Relaxed point defects in Ga2GeS (I-42d)

Each is one defect in a periodic cell, named by the atoms that it adds and removes. Nearby atoms may have rearranged, and its site needn't be the most stable one. Unless it was free, the lattice is the bulk crystal's, which may come from another functional.

One S vacancy (Ga24Ge12S11, charge +2), relaxed in r2SCAN:
47
Lattice="2.7908 -8.3723 -5.6654 2.7908 8.3723 -5.6654 8.3723 -2.7908 5.6654" pbc="T T T"
Ge 5.498 -2.8 -8.576
Ga 7.166 -1.613 -7.391
Ga 3.946 1.602 -7.372
Ga 4.212 -4.179 -7.071
S 5.599 -5.576 -5.667
Ge 2.805 -2.794 -5.693
Ge 8.382 2.761 -5.655
Ge 8.315 -2.746 -5.642
Ge 2.783 2.78 -5.646
Ga 4.18 -7.007 -4.308
Ga 12.559 -4.155 -4.321
Ga 9.709 -1.32 -4.324
Ga 4.177 4.211 -4.296
Ga 6.994 -4.193 -4.235
Ga 3.946 -1.627 -3.955
Ga 7.2 1.625 -3.931
S 5.632 -8.371 -2.909
Ge 2.856 -5.604 -2.877
S 11.075 -2.78 -2.941
Ge 8.372 -5.576 -2.824
Ge 8.378 -0.065 -2.769
Ge 2.79 0.065 -2.777
S 11.178 2.765 -2.835
S 5.556 2.866 -2.774
S 5.567 -2.859 -2.744
Ga 9.791 -9.793 -1.468
Ga 6.988 -6.965 -1.41
Ga 9.755 -4.2 -1.412
Ga 1.388 -1.389 -1.416
Ga 6.966 -1.401 -1.361
Ga 4.225 1.377 -1.37
Ga 9.76 1.396 -1.396
Ga 6.98 4.28 -1.374
Ga 4.153 -4.266 -1.349
S 8.385 -8.388 -0.031
S 2.803 -2.79 -0.013
S 8.386 -2.801 0.019
Ge 5.621 0.016 0.013
S 8.348 2.807 -0.01
Ga 9.789 -6.997 1.4
Ga 6.965 -4.201 1.43
Ga 4.268 -1.405 1.387
Ga 9.78 -1.409 1.421
Ga 6.958 1.416 1.435
Ge 5.593 -2.8 2.825
S 8.393 0.015 2.823
Ge 8.373 -2.78 5.622

One S vacancy (Ga24Ge12S11, charge -2), relaxed in r2SCAN:
47
Lattice="2.7908 -8.3723 -5.6654 2.7908 8.3723 -5.6654 8.3723 -2.7908 5.6654" pbc="T T T"
Ge 5.611 -2.817 -8.581
Ge 5.556 2.801 -8.507
Ga 6.523 -1.013 -7.158
Ga 4.211 -4.057 -7.07
Ga 4.607 0.973 -7.13
Ge 8.136 -2.522 -5.782
Ge 2.997 2.523 -5.766
Ge 2.807 -8.358 -5.669
S 5.579 5.538 -5.656
S 5.621 -5.502 -5.645
Ge 3.046 -2.509 -5.571
Ge 8.135 2.504 -5.548
Ga 4.168 -6.89 -4.289
Ga 12.561 -4.238 -4.314
Ga 9.735 -1.353 -4.319
Ga 4.596 -0.901 -4.254
Ga 4.146 4.065 -4.272
Ga 7.053 -4.039 -4.208
Ga 6.604 0.896 -4.23
S 11.142 -2.817 -2.96
S 5.567 -8.32 -2.919
Ge 8.375 -5.526 -2.801
Ge 2.807 -0.038 -2.807
Ge 8.386 -0.035 -2.817
S 5.543 2.757 -2.779
S 11.156 2.78 -2.825
Ge 8.325 5.586 -2.819
S 5.594 -2.801 -2.717
Ga 9.785 -9.798 -1.44
Ga 6.914 -6.911 -1.417
Ga 4.2 -4.302 -1.379
Ga 9.843 -4.206 -1.396
Ga 1.405 -1.387 -1.396
Ga 7.036 -1.42 -1.355
Ga 9.87 1.242 -1.423
Ga 4.137 1.381 -1.368
Ga 6.816 4.312 -1.422
S 8.326 2.786 -0.061
S 8.447 -8.29 -0.042
Ge 5.593 0.001 -0.006
S 8.314 -2.899 0.083
Ga 9.949 -6.824 1.402
Ga 4.2 -1.383 1.403
Ga 9.834 -1.441 1.426
Ga 6.92 1.424 1.425
Ga 6.771 -4.335 1.452
S 8.385 0.031 2.83

One S vacancy (Ga24Ge12S11, charge +1, atomic moments summing to 0.4 μB), loosely relaxed in r2SCAN:
47
Lattice="2.7908 -8.3723 -5.6654 2.7908 8.3723 -5.6654 8.3723 -2.7908 5.6654" pbc="T T T"
Ge 5.528 -2.788 -8.572
Ga 6.924 -1.389 -7.191
Ga 4.215 1.34 -7.159
Ga 4.202 -4.164 -7.108
S 5.6 -5.559 -5.682
Ge 8.288 -2.697 -5.67
Ge 2.849 2.722 -5.673
Ge 8.373 2.768 -5.68
Ga 4.189 -6.971 -4.298
Ga 12.556 -4.175 -4.318
Ga 9.726 -1.351 -4.293
Ga 4.163 4.207 -4.293
Ga 7.018 -4.171 -4.243
Ga 4.014 -1.538 -4.077
Ga 7.165 1.577 -4
S 5.593 -8.368 -2.884
Ge 2.821 -5.611 -2.867
S 11.114 -2.787 -2.91
Ge 8.373 -5.583 -2.835
S 5.574 -2.844 -2.77
Ge 8.376 -0.067 -2.772
Ge 2.791 0.058 -2.789
S 11.176 2.769 -2.838
S 5.556 2.858 -2.791
Ga 9.787 -9.804 -1.447
Ga 6.973 -6.967 -1.432
Ga 4.158 -4.257 -1.398
Ga 9.761 -4.205 -1.433
Ga 1.404 -1.391 -1.417
Ga 6.957 -1.402 -1.36
Ga 4.21 1.387 -1.377
Ga 9.792 1.352 -1.404
Ga 6.945 4.295 -1.398
S 8.382 -8.38 -0.027
Ge 11.167 -5.597 -0.041
S 2.806 -2.797 -0.011
S 8.379 -2.806 0.019
Ge 0.019 0.011 -0.03
Ge 5.594 0.011 0.014
S 8.347 2.803 -0.043
Ga 9.794 -6.997 1.414
Ga 6.941 -4.206 1.432
Ga 4.232 -1.392 1.413
Ga 9.793 -1.394 1.417
Ga 6.956 1.414 1.413
Ge 5.583 -2.79 2.827
S 8.38 0.007 2.815

One S vacancy (Ga24Ge12S11, charge -1, atomic moments summing to 0.6 μB), loosely relaxed in r2SCAN:
47
Lattice="2.7908 -8.3723 -5.6654 2.7908 8.3723 -5.6654 8.3723 -2.7908 5.6654" pbc="T T T"
Ge 5.58 -2.789 -8.588
Ga 4.213 -4.057 -7.067
Ga 6.609 -1.079 -7.127
Ga 4.528 1.055 -7.098
Ge 8.182 -2.562 -5.756
S 5.629 -5.498 -5.655
Ge 2.937 2.566 -5.732
S 5.583 5.531 -5.658
Ge 3.013 -2.54 -5.57
Ge 8.162 2.524 -5.553
Ga 4.201 -6.905 -4.309
Ga 12.56 -4.216 -4.337
Ga 9.746 -1.349 -4.316
Ga 4.567 -0.931 -4.296
Ga 6.63 0.942 -4.257
Ga 4.145 4.088 -4.267
Ga 7.051 -4.052 -4.199
S 5.574 -8.322 -2.903
Ge 2.805 -5.588 -2.852
S 11.147 -2.803 -2.946
Ge 8.376 -5.539 -2.802
Ge 8.359 -0.069 -2.811
Ge 2.807 -0.01 -2.796
S 5.547 2.768 -2.799
S 11.15 2.756 -2.81
Ge 8.337 5.593 -2.818
S 5.581 -2.808 -2.735
Ga 9.805 -9.784 -1.452
Ga 6.925 -6.916 -1.412
Ga 4.209 -4.301 -1.375
Ga 9.825 -4.208 -1.396
Ga 1.422 -1.425 -1.411
Ga 9.808 1.255 -1.419
Ga 4.16 1.404 -1.373
Ga 6.841 4.303 -1.43
Ga 7.007 -1.442 -1.349
S 8.319 2.798 -0.056
S 8.453 -8.304 -0.032
Ge 0.04 0.02 -0.029
Ge 5.587 0.003 -0.007
S 8.312 -2.893 0.083
Ga 9.918 -6.861 1.411
Ga 4.202 -1.383 1.408
Ga 9.803 -1.442 1.428
Ga 6.918 1.424 1.42
Ga 6.781 -4.33 1.465
S 8.399 0.046 2.822

One Ge vacancy (Ga24Ge11S12, charge +4), relaxed in r2SCAN:
47
Lattice="2.7908 -8.3723 -5.6654 2.7908 8.3723 -5.6654 8.3723 -2.7908 5.6654" pbc="T T T"
Ge 5.71 -2.795 -8.495
Ge 5.475 2.757 -8.457
Ga 4.186 -4.08 -7.06
Ga 6.957 -1.351 -7.032
Ga 4.16 1.329 -7.031
S 5.6 -5.54 -5.696
Ge 8.342 -2.768 -5.677
Ge 2.797 -2.732 -5.661
S 5.563 0.001 -5.625
Ge 8.39 2.761 -5.644
S 5.601 5.509 -5.648
Ga 9.722 -1.408 -4.271
Ga 4.146 4.089 -4.264
Ga 6.99 -4.117 -4.21
Ga 4.128 -1.38 -4.203
Ga 7.011 1.382 -4.233
Ga 4.485 -6.635 -3.963
Ga 12.255 -4.554 -3.954
S 5.605 -8.383 -2.854
S 11.129 -2.823 -2.856
Ge 8.386 -0.013 -2.851
Ge 8.371 5.465 -2.871
Ge 8.359 -5.547 -2.844
S 5.548 -2.77 -2.816
Ge 2.766 0.131 -2.819
S 5.584 2.778 -2.841
S 11.19 2.756 -2.834
Ga 9.41 -9.436 -1.79
Ga 1.742 -1.698 -1.704
Ga 7.011 -6.933 -1.412
Ga 4.245 -4.269 -1.435
Ga 9.706 -4.218 -1.374
Ga 6.987 -1.359 -1.436
Ga 9.796 1.31 -1.441
Ga 4.238 1.376 -1.392
Ga 6.901 4.232 -1.419
S 8.373 2.797 -0.087
S 8.399 -8.374 0.017
S 8.361 -2.77 0.004
Ge 5.614 0.006 -0.015
Ge 11.143 -0.048 -0.008
Ga 9.858 -6.978 1.36
Ga 7.016 -4.193 1.359
Ga 4.266 -1.398 1.38
Ga 9.718 -1.38 1.396
Ga 6.918 1.472 1.37
S 8.367 0.083 2.826

One Ge vacancy (Ga24Ge11S12, charge -4), loosely relaxed in r2SCAN:
47
Lattice="2.7908 -8.3723 -5.6654 2.7908 8.3723 -5.6654 8.3723 -2.7908 5.6654" pbc="T T T"
Ge 5.581 -2.597 -8.666
S 8.457 -0.054 -8.374
Ga 4.173 -3.996 -7.26
Ga 7.039 -1.482 -7.101
Ga 4.167 1.466 -7.139
S 5.536 -5.466 -5.816
S 5.553 -0.02 -5.656
Ge 2.837 2.844 -5.677
Ge 8.384 -2.848 -5.627
S 11.141 -0.106 -5.597
Ga 3.737 -7.306 -4.795
Ga 13.101 -3.817 -4.763
Ga 6.964 -4.261 -4.274
Ga 6.99 1.382 -4.259
Ga 4.2 4.284 -4.263
Ga 4.016 -1.388 -4.221
Ga 9.706 -1.42 -4.19
Ge 2.845 -5.729 -3.006
S 11.111 2.721 -2.935
Ge 8.366 -5.625 -2.818
S 5.523 -2.805 -2.846
Ge 8.312 -0.03 -2.817
S 5.577 2.796 -2.841
S 11.069 -2.738 -2.732
Ge 2.651 -0.035 -2.711
Ga 4.125 -4.315 -1.477
Ga 9.769 1.352 -1.473
Ga 7.022 -7.06 -1.356
Ga 9.708 -4.149 -1.412
Ga 6.899 -1.342 -1.379
Ga 4.112 1.403 -1.425
Ga 7.041 4.217 -1.42
Ga 10.188 -10.238 -0.946
Ga 1.157 -1.012 -0.919
S 8.437 2.799 -0.08
Ge 5.579 -5.61 -0.04
Ge 11.081 -5.608 -0.03
S 8.319 -2.756 0.035
Ge 5.522 0.055 0.045
S 2.931 -2.779 0.086
Ga 7.026 1.465 1.345
Ga 9.731 -7.061 1.424
Ga 6.882 -4.243 1.466
Ga 9.844 -1.316 1.452
Ga 4.343 -1.397 1.603
S 8.412 0.123 2.699
Ge 5.779 -2.764 3.007

One Ge vacancy (Ga24Ge11S12, charge +2), loosely relaxed in r2SCAN:
47
Lattice="2.7908 -8.3723 -5.6654 2.7908 8.3723 -5.6654 8.3723 -2.7908 5.6654" pbc="T T T"
Ge 5.691 -2.838 -8.527
Ge 5.45 2.794 -8.422
Ga 4.157 -4.054 -7.095
Ga 4.135 1.283 -7.061
Ga 6.945 -1.428 -7.033
S 5.585 -5.518 -5.687
Ge 8.392 -2.793 -5.673
Ge 2.801 2.744 -5.668
Ge 8.354 2.789 -5.654
S 5.525 -0.047 -5.592
S 5.537 5.586 -5.641
Ga 13.025 -4.372 -4.68
Ga 7.052 1.294 -4.268
Ga 6.985 -4.109 -4.212
Ga 9.828 -1.51 -4.227
Ga 4.233 4.079 -4.24
Ga 3.994 -1.388 -4.076
Ga 4.452 -6.608 -3.956
S 11.354 -2.884 -3.011
S 5.589 -8.359 -2.859
Ge 8.391 -5.533 -2.873
Ge 8.415 -0.116 -2.872
Ge 8.344 5.472 -2.882
S 5.53 -2.779 -2.796
S 5.62 2.686 -2.847
S 11.128 2.78 -2.808
Ge 2.538 -0.004 -2.605
Ga 9.399 -9.448 -1.763
Ga 9.842 -4.188 -1.502
Ga 9.784 1.268 -1.484
Ga 7.009 -6.891 -1.425
Ga 4.163 -4.198 -1.389
Ga 7.001 -1.391 -1.406
Ga 4.172 1.32 -1.418
Ga 6.934 4.154 -1.414
Ga 0.999 -1.296 -1.074
S 8.445 2.765 -0.119
S 8.386 -8.354 0.03
Ge 11.152 -5.517 0.008
S 8.403 -2.8 -0.014
Ge 5.621 0.014 -0.023
Ga 6.958 1.497 1.33
Ga 9.815 -6.902 1.43
Ga 7.016 -4.202 1.365
Ga 4.243 -1.4 1.354
Ga 9.787 -1.407 1.441
S 8.344 0.088 2.83

One Ge vacancy (Ga24Ge11S12, charge -2), loosely relaxed in r2SCAN:
47
Lattice="2.7908 -8.3723 -5.6654 2.7908 8.3723 -5.6654 8.3723 -2.7908 5.6654" pbc="T T T"
Ge 5.668 -2.798 -8.575
Ga 4.193 -4.038 -7.125
Ga 6.99 -1.43 -7.077
Ga 4.181 1.388 -7.109
S 5.613 -5.45 -5.692
Ge 8.399 -2.803 -5.668
Ge 8.377 2.711 -5.703
Ge 2.819 2.785 -5.678
S 5.479 -0.067 -5.574
S 5.655 5.503 -5.616
Ga 4.216 -7.043 -4.363
Ga 7.029 1.286 -4.289
Ga 4.28 4.135 -4.268
Ga 6.986 -4.13 -4.228
Ga 9.827 -1.48 -4.249
Ga 3.853 -1.421 -3.985
S 11.123 2.676 -2.955
Ge 2.819 -5.664 -2.898
S 11.264 -2.841 -2.901
Ge 8.401 -0.106 -2.871
S 5.65 -8.4 -2.825
Ge 8.376 -5.548 -2.85
S 5.515 -2.785 -2.79
S 5.621 2.695 -2.84
Ge 2.375 -0.001 -2.48
Ga 9.968 -9.852 -1.495
Ga 9.805 -4.176 -1.462
Ga 9.812 1.299 -1.528
Ga 6.995 4.211 -1.459
Ga 7.031 -6.996 -1.431
Ga 4.142 -4.288 -1.397
Ga 6.973 -1.368 -1.398
Ga 4.108 1.353 -1.424
Ga 0.622 -0.035 -0.541
S 8.43 -8.471 -0.06
S 8.434 2.774 -0.112
Ge 11.113 -5.575 0.017
S 8.367 -2.796 -0.008
Ge 5.56 0.022 -0.012
Ga 10.334 4.003 0.862
Ga 6.943 1.483 1.333
Ga 9.757 -7.047 1.397
Ga 6.94 -4.288 1.403
Ga 4.266 -1.481 1.396
Ga 9.823 -1.361 1.449
S 8.364 0.144 2.741
Ge 5.652 -2.819 2.825

One Ge vacancy (Ga24Ge11S12, charge +3, atomic moments summing to 0.5 μB), loosely relaxed in r2SCAN:
47
Lattice="2.7908 -8.3723 -5.6654 2.7908 8.3723 -5.6654 8.3723 -2.7908 5.6654" pbc="T T T"
Ge 5.74 -2.819 -8.511
Ge 5.476 2.757 -8.457
Ga 4.163 -4.066 -7.088
Ga 6.965 -1.365 -7.036
Ga 4.158 1.322 -7.036
S 5.596 -5.53 -5.702
Ge 8.363 -2.782 -5.688
Ge 2.79 -2.73 -5.658
Ge 8.381 2.77 -5.655
S 5.607 5.533 -5.668
S 5.549 -0.023 -5.616
Ga 9.753 -1.431 -4.275
Ga 7.033 1.344 -4.254
Ga 4.217 4.104 -4.297
Ga 6.995 -4.127 -4.225
Ga 12.44 -4.474 -4.137
Ga 4.077 -1.398 -4.137
Ga 4.446 -6.675 -4.011
S 5.607 -8.377 -2.864
Ge 8.373 -5.547 -2.858
S 11.199 -2.839 -2.91
Ge 8.398 -0.053 -2.856
S 5.602 2.747 -2.859
Ge 8.377 5.467 -2.883
S 5.555 -2.783 -2.817
S 11.177 2.774 -2.818
Ge 2.687 0.057 -2.734
Ga 9.451 -9.486 -1.746
Ga 9.804 1.304 -1.472
Ga 7.011 -6.92 -1.425
Ga 4.221 -4.247 -1.433
Ga 9.749 -4.213 -1.418
Ga 6.995 -1.375 -1.42
Ga 4.211 1.364 -1.423
Ga 6.914 4.207 -1.442
Ga 1.318 -1.383 -1.291
S 8.381 2.777 -0.106
S 8.403 -8.373 0.01
S 8.382 -2.784 -0.001
Ge 5.61 0.013 -0.03
Ge 11.156 -0.037 -0.006
Ga 9.84 -6.939 1.406
Ga 7.029 -4.22 1.372
Ga 4.265 -1.407 1.364
Ga 9.767 -1.394 1.42
Ga 6.925 1.465 1.361
S 8.368 0.074 2.824

One Ge vacancy (Ga24Ge11S12, charge -3, atomic moments summing to 0.5 μB), loosely relaxed in r2SCAN:
47
Lattice="2.7908 -8.3723 -5.6654 2.7908 8.3723 -5.6654 8.3723 -2.7908 5.6654" pbc="T T T"
Ge 5.591 -2.553 -8.679
S 8.456 -0.053 -8.389
Ga 4.143 -3.946 -7.287
Ga 7.025 -1.449 -7.09
Ga 4.158 1.449 -7.142
S 5.532 -5.423 -5.85
Ge 2.841 2.836 -5.671
Ge 8.365 -2.846 -5.639
S 11.12 -0.103 -5.568
S 5.529 -0.018 -5.639
Ga 3.83 -7.198 -4.868
Ga 13.119 -3.977 -4.949
Ga 6.954 -4.244 -4.269
Ga 6.979 1.381 -4.266
Ga 4.199 4.284 -4.261
Ga 4.001 -1.395 -4.192
Ga 9.679 -1.447 -4.169
Ge 2.847 -5.757 -3.013
S 11.132 2.696 -2.922
Ge 8.361 -5.61 -2.822
S 5.52 -2.805 -2.839
Ge 8.292 -0.032 -2.824
S 5.572 2.807 -2.849
S 11.061 -2.742 -2.731
Ge 2.632 -0.026 -2.687
Ga 4.162 -4.347 -1.499
Ga 9.777 1.319 -1.491
Ga 7.02 -7.05 -1.379
Ga 9.698 -4.137 -1.409
Ga 6.901 -1.349 -1.374
Ga 4.121 1.411 -1.421
Ga 7.03 4.225 -1.422
Ga 9.997 -10.189 -0.827
Ga 1.279 -1.077 -0.843
S 8.434 2.774 -0.103
Ge 5.594 -5.617 -0.026
Ge 11.074 -5.587 -0.029
S 8.319 -2.749 0.046
Ge 5.536 0.064 0.04
S 2.963 -2.786 0.106
Ga 9.755 -7.057 1.424
Ga 7.021 1.459 1.371
Ga 6.92 -4.252 1.471
Ga 9.835 -1.315 1.459
Ga 4.367 -1.379 1.607
S 8.409 0.114 2.734
Ge 5.795 -2.772 3.003

One Ge vacancy (Ga24Ge11S12, charge +1, atomic moments summing to 0.6 μB), loosely relaxed in r2SCAN:
47
Lattice="2.7908 -8.3723 -5.6654 2.7908 8.3723 -5.6654 8.3723 -2.7908 5.6654" pbc="T T T"
Ge 5.704 -2.762 -8.514
S 8.379 -0.019 -8.49
Ge 5.491 2.726 -8.477
Ga 4.174 -4.019 -7.095
Ga 7.002 -1.4 -7.021
Ga 4.112 1.357 -7.044
S 5.522 -5.516 -5.702
Ge 8.363 2.78 -5.659
Ge 8.368 -2.807 -5.619
S 5.523 -0.013 -5.576
S 11.149 -0.014 -5.632
Ge 2.808 2.814 -5.626
S 5.613 5.568 -5.641
Ga 4.018 -7.128 -4.356
Ga 6.935 -4.18 -4.24
Ga 9.784 -1.518 -4.15
Ga 7.029 1.337 -4.246
Ga 4.257 4.126 -4.2
Ga 4.019 -1.38 -4.111
S 11.149 2.758 -2.854
Ge 8.381 5.485 -2.864
Ge 8.369 -5.526 -2.842
S 5.538 -2.776 -2.809
S 11.226 -2.826 -2.819
Ge 8.387 -0.068 -2.846
S 5.623 2.729 -2.803
Ge 2.604 0.011 -2.632
Ga 9.428 -9.443 -1.735
Ga 6.971 -6.929 -1.456
Ga 4.198 -4.262 -1.463
Ga 9.778 1.302 -1.465
Ga 9.786 -4.155 -1.45
Ga 6.964 -1.359 -1.402
Ga 4.134 1.389 -1.359
Ga 6.964 4.204 -1.375
Ga 1.147 -1.358 -1.156
S 8.498 2.828 -0.086
Ge 11.126 -5.516 0.012
S 8.378 -2.76 0.013
Ge 5.611 0.061 0.002
Ga 10.573 3.933 0.767
Ga 9.822 -6.958 1.421
Ga 7.015 -4.211 1.363
Ga 4.255 -1.359 1.412
Ga 6.976 1.537 1.36
Ga 9.802 -1.388 1.451
S 8.363 0.102 2.842

One Ge vacancy (Ga24Ge11S12, charge -1, atomic moments summing to 0.6 μB), loosely relaxed in r2SCAN:
47
Lattice="2.7908 -8.3723 -5.6654 2.7908 8.3723 -5.6654 8.3723 -2.7908 5.6654" pbc="T T T"
Ge 5.681 -2.773 -8.582
Ga 4.187 -4.036 -7.133
Ga 6.981 -1.42 -7.057
Ga 4.214 1.375 -7.118
S 5.623 -5.446 -5.704
Ge 8.392 -2.815 -5.673
Ge 8.385 2.711 -5.699
Ge 2.818 2.77 -5.699
S 5.479 -0.066 -5.572
S 5.652 5.533 -5.63
Ga 12.91 -4.226 -4.656
Ga 4.265 -7.044 -4.34
Ga 9.808 -1.466 -4.271
Ga 7.023 1.296 -4.292
Ga 4.26 4.156 -4.314
Ga 6.983 -4.131 -4.226
Ga 3.863 -1.436 -3.987
S 11.292 -2.859 -2.966
Ge 2.838 -5.662 -2.898
Ge 8.377 -5.547 -2.851
Ge 8.4 -0.091 -2.871
S 5.597 2.71 -2.869
S 11.156 2.686 -2.933
S 5.659 -8.41 -2.805
S 5.527 -2.784 -2.793
Ge 2.399 0.011 -2.493
Ga 9.874 -9.899 -1.502
Ga 9.801 -4.185 -1.463
Ga 9.821 1.311 -1.529
Ga 6.963 4.182 -1.467
Ga 7.037 -6.999 -1.437
Ga 4.164 -4.276 -1.405
Ga 6.987 -1.374 -1.402
Ga 4.121 1.366 -1.418
Ga 0.687 -0.076 -0.514
S 8.415 2.77 -0.113
S 8.439 -8.477 -0.047
Ge 11.116 -5.573 0.01
S 8.375 -2.802 0
Ge 5.581 0.024 -0.022
Ga 9.779 -7.042 1.401
Ga 6.971 -4.311 1.402
Ga 4.273 -1.454 1.386
Ga 9.825 -1.37 1.439
Ga 6.948 1.462 1.359
Ge 5.62 -2.87 2.792
S 8.375 0.094 2.782

One Ga vacancy (Ga23Ge12S12, charge -3), loosely relaxed in r2SCAN:
47
Lattice="2.7908 -8.3723 -5.6654 2.7908 8.3723 -5.6654 8.3723 -2.7908 5.6654" pbc="T T T"
Ge 5.557 -2.733 -8.536
S 8.356 -0.048 -8.44
Ga 4.252 1.507 -7.199
Ga 4.208 -4.124 -7.108
Ga 7.014 -1.45 -7.091
S 5.569 -5.535 -5.768
S 5.576 -0.02 -5.652
S 11.131 -0.041 -5.66
Ge 2.839 2.799 -5.702
Ge 8.359 -2.827 -5.647
Ge 3.06 -7.933 -5.262
Ga 6.968 -4.266 -4.312
Ga 12.692 -4.03 -4.341
Ga 9.709 -1.406 -4.251
Ga 7.013 1.391 -4.278
Ga 4.155 4.253 -4.274
Ga 4.113 -1.4 -4.247
Ge 2.992 -5.938 -3.199
S 5.561 -2.825 -2.875
S 5.579 2.807 -2.857
Ge 8.328 -5.625 -2.826
S 11.101 -2.793 -2.82
Ge 2.752 -0.033 -2.772
Ge 8.343 -0.012 -2.825
S 11.123 2.793 -2.836
Ga 4.033 -4.365 -1.574
Ga 6.927 -7.047 -1.426
Ga 9.732 -4.246 -1.414
Ga 6.909 -1.367 -1.423
Ga 4.137 1.425 -1.409
Ga 9.766 1.362 -1.427
Ga 6.989 4.222 -1.415
Ga 9.874 -9.918 -1.278
Ga 1.275 -1.226 -1.185
Ge 5.546 -5.575 -0.073
Ge 11.128 -5.616 0.009
S 2.834 -2.767 0.043
S 8.347 -2.783 -0.003
Ge 5.532 0.018 0.009
S 8.389 2.803 -0.007
Ga 6.904 -4.223 1.403
Ga 9.848 -1.387 1.422
Ga 6.951 1.397 1.407
Ga 9.837 -7.068 1.511
Ga 4.216 -1.367 1.528
S 8.381 0.007 2.794
Ge 5.644 -2.789 2.878

One Ga vacancy (Ga23Ge12S12, charge -2, atomic moments summing to 0.6 μB), loosely relaxed in r2SCAN:
47
Lattice="2.7908 -8.3723 -5.6654 2.7908 8.3723 -5.6654 8.3723 -2.7908 5.6654" pbc="T T T"
Ge 5.556 -2.728 -8.543
S 8.377 -0.074 -8.429
Ga 4.224 -4.129 -7.111
Ga 7.025 -1.464 -7.098
Ga 4.198 1.422 -7.145
S 5.593 -5.524 -5.784
S 5.564 -0.037 -5.653
S 11.114 -0.023 -5.652
Ge 2.822 2.802 -5.69
Ge 8.367 -2.826 -5.641
Ge 2.956 -7.908 -5.256
Ga 6.985 -4.275 -4.322
Ga 12.651 -4.026 -4.296
Ga 7 1.389 -4.279
Ga 4.156 4.256 -4.284
Ga 4.096 -1.421 -4.241
Ga 9.694 -1.401 -4.236
Ge 2.846 -5.961 -3.163
S 5.561 -2.837 -2.884
S 5.596 2.829 -2.873
Ge 8.32 -5.644 -2.829
S 11.077 -2.812 -2.793
Ge 2.781 0.002 -2.785
Ge 8.34 0.002 -2.817
Ga 4.143 -4.431 -1.639
Ga 6.925 -7.061 -1.438
Ga 9.71 -4.266 -1.41
Ga 6.917 -1.371 -1.415
Ga 9.785 1.38 -1.438
Ga 4.164 1.454 -1.419
Ga 7.006 4.24 -1.419
Ga 9.83 -9.857 -1.298
Ga 1.392 -1.145 -1.134
Ge 5.573 -5.601 -0.057
Ge 11.129 -5.629 -0.004
S 2.824 -2.787 0
S 8.358 -2.786 -0.002
Ge 5.532 0.022 -0.003
S 8.404 2.813 -0.01
Ga 6.936 -4.226 1.41
Ga 9.828 -1.377 1.429
Ga 6.953 1.398 1.402
Ga 9.81 -7.062 1.462
Ga 4.223 -1.371 1.508
S 8.373 0.02 2.81
S 8.385 -5.551 2.872
Ge 5.659 -2.792 2.854

One interstitial S atom (Ga24Ge12S13, charge -2), loosely relaxed in r2SCAN:
49
Lattice="2.7908 -8.3723 -5.6654 2.7908 8.3723 -5.6654 8.3723 -2.7908 5.6654" pbc="T T T"
Ge 5.579 -0.101 -11.239
Ge 5.603 2.755 -8.501
Ge 5.582 -2.874 -8.381
Ga 7.015 -1.435 -7.086
Ga 4.191 1.443 -7.053
Ga 4.294 -4.127 -6.741
Ge 8.426 -2.796 -5.674
S 5.607 0.003 -5.646
S 11.202 0.006 -5.612
Ge 2.798 2.803 -5.646
S 5.684 -5.537 -5.482
Ge 2.877 -2.707 -5.514
Ga 7.039 1.402 -4.268
Ga 4.154 4.218 -4.263
Ga 4.182 -7.013 -4.24
Ga 12.615 -4.272 -4.15
Ga 9.754 -1.383 -4.244
Ga 7.139 -4.17 -4.128
Ga 4.196 -1.295 -4.134
Ge 2.593 0.054 -2.972
Ge 8.523 -5.751 -2.942
S 5.586 2.859 -2.901
S 5.61 -8.367 -2.817
S 5.608 -2.785 -2.843
S 11.193 -2.815 -2.826
Ge 8.388 0.017 -2.832
Ga 3.81 1.633 -1.688
Ga 7.068 4.37 -1.557
Ga 9.916 -4.446 -1.511
Ga 7.043 -6.951 -1.45
Ga 4.226 -4.243 -1.448
Ga 1.403 -1.366 -1.398
Ga 9.784 1.374 -1.417
Ga 9.928 -9.76 -1.327
Ga 6.995 -1.234 -1.326
Ge 5.15 0.146 -0.516
S 8.43 -3.144 -0.336
S 8.38 2.888 -0.129
Ge 5.625 -5.595 -0.021
S 2.82 -2.809 -0.029
Ga 6.664 1.459 0.842
S 7.572 -0.626 0.882
Ga 7.039 -4.166 1.31
Ga 9.62 -1.406 1.252
Ga 4.33 -1.277 1.262
Ga 9.841 -6.957 1.448
Ge 5.758 -2.638 2.72
S 8.378 -5.582 2.832
S 8.658 0.021 3.43

One interstitial S atom (Ga24Ge12S13, charge -1, atomic moments summing to 0.6 μB), loosely relaxed in r2SCAN:
49
Lattice="2.7908 -8.3723 -5.6654 2.7908 8.3723 -5.6654 8.3723 -2.7908 5.6654" pbc="T T T"
Ge 5.569 -0.103 -11.25
Ge 5.585 2.745 -8.489
Ge 5.575 -2.863 -8.399
Ga 6.999 -1.433 -7.09
Ga 4.165 1.433 -7.041
Ga 4.333 -4.157 -6.771
Ge 8.415 -2.785 -5.686
S 5.603 0.008 -5.65
S 5.6 5.537 -5.681
Ge 2.884 -2.743 -5.55
S 5.71 -5.574 -5.489
Ga 9.759 -1.377 -4.269
Ga 7.04 1.393 -4.281
Ga 4.141 4.228 -4.271
Ga 4.158 -7.03 -4.232
Ga 12.595 -4.261 -4.155
Ga 4.183 -1.309 -4.165
Ga 7.115 -4.147 -4.147
Ge 8.466 -5.716 -2.934
S 5.597 -2.814 -2.869
Ge 8.401 0.019 -2.85
Ge 2.682 0.068 -2.885
S 5.609 2.884 -2.9
S 5.602 -8.38 -2.831
S 11.178 -2.811 -2.835
Ga 3.966 1.675 -1.63
Ga 7.033 -6.976 -1.451
Ga 9.909 -4.424 -1.513
Ga 4.227 -4.264 -1.451
Ga 7.076 4.396 -1.546
Ga 1.414 -1.366 -1.38
Ga 7.094 -1.366 -1.391
Ga 9.78 1.389 -1.428
Ga 9.91 -9.772 -1.331
Ge 5.18 -0.07 -0.538
S 8.469 -3.094 -0.249
S 8.366 2.901 -0.15
S 8.421 -8.369 0.032
Ge 5.633 -5.599 -0.023
Ge 11.141 0.021 0.028
S 7.502 -0.518 0.808
Ga 6.622 1.545 0.832
Ga 7.031 -4.171 1.322
Ga 4.265 -1.332 1.309
Ga 9.847 -6.964 1.443
Ga 9.623 -1.254 1.443
Ge 5.751 -2.641 2.722
S 8.402 -5.57 2.821
S 8.626 0.035 3.393
